Crystal record: LaSb2B2N (I4/mmm)

LaSb2B2N was modelled from LaIr2B2N (I4/mmm; itself a constructed crystal) by replacing Ir by Sb.

r2SCAN: meta-GGA DFT (our DFT code), gave the structure
PBEsol: plane-wave DFT (our DFT code), relaxed for itself

Computing times, on virtual CPUs of a shared Intel Xeon server
Method | k-points | One run
r2SCAN (our DFT code) | 10×10×10 | 80 s on 1 CPU
PBEsol (our DFT code) | 10×10×10 | 51 s on 1 CPU
LAK (VASP) | 10×10×10 | not given
r2SCAN-L (VASP) | 10×10×10 | not given
HSE06 (our DFT code) | 8×8×8 | 68 s on 6 CPUs
One run is the wall time to compute the 6-atom cell from scratch, at fixed geometry with those k-points, plus any analysis of its bands, orbitals and charges, which differs between methods.

The cell's proportions changed by 47% as it relaxed. A machine-learned potential finds that this structure, once disturbed, distorts and gains at least 267 meV per atom. The plasma energy is the unscreened one, from the bands' slopes on the Fermi surface, which was sampled on a fine grid of its own, and not on the k-mesh. It is not the plasmon's energy, which is shifted by transitions between bands. Among metals that have been measured, Drude fits to optical data mostly come within 10% of such values for simple and noble metals. They are up to about 40% lower for transition metals and their compounds, and lower still for strongly correlated ones. The mean over directions is a root mean square, and can be far from the value in any one direction: here the values in the basal plane and along c differ by a factor of up to 2.5. The product ρλ of resistivity and mean free path follows from the Fermi surface alone, which was sampled on a fine grid of its own, and not on the k-mesh. It assumes one mean free path λ for all electrons, and gives neither ρ nor λ by itself. The smaller it is, the less resistivity a thin film's or wire's surfaces add. As a guide to real films it is rough: among metals that have been measured, fits to resistivity against thickness match it for some, and are larger for most, at times tenfold. The mean over directions is a harmonic one, and can be far from the value in any one direction: here the values in the basal plane and along c differ by a factor of up to 5.6.

{"space_group": "I4/mmm (No. 139)", "abc_angstrom": [5.012, 5.012, 8.905], "angles": [90, 90, 90], "sites": [["B", "4e", 0, 0, 0.3479], ["N", "2b", 0, 0, 0.5], ["La", "2a", 0, 0, 0], ["Sb", "4d", 0, 0.5, 0.25]]}

Property | r2SCAN | PBEsol
Formation energy (eV/atom) | −0.126 | −0.110
Volume per atom (Å³) | 18.64 | 17.89
Drude plasma energy (mean over directions), in eV | 6.16 | 6.04
Resistivity times mean free path, ρλ (mean over directions), in 10⁻¹⁶ Ω m² | 12.9 | 12.7

It has no band gap in r2SCAN. It has none in HSE06 either.

At 0 K, PBEsol finds it unstable, with imaginary vibration at the zone centre (down to 35i cm⁻¹).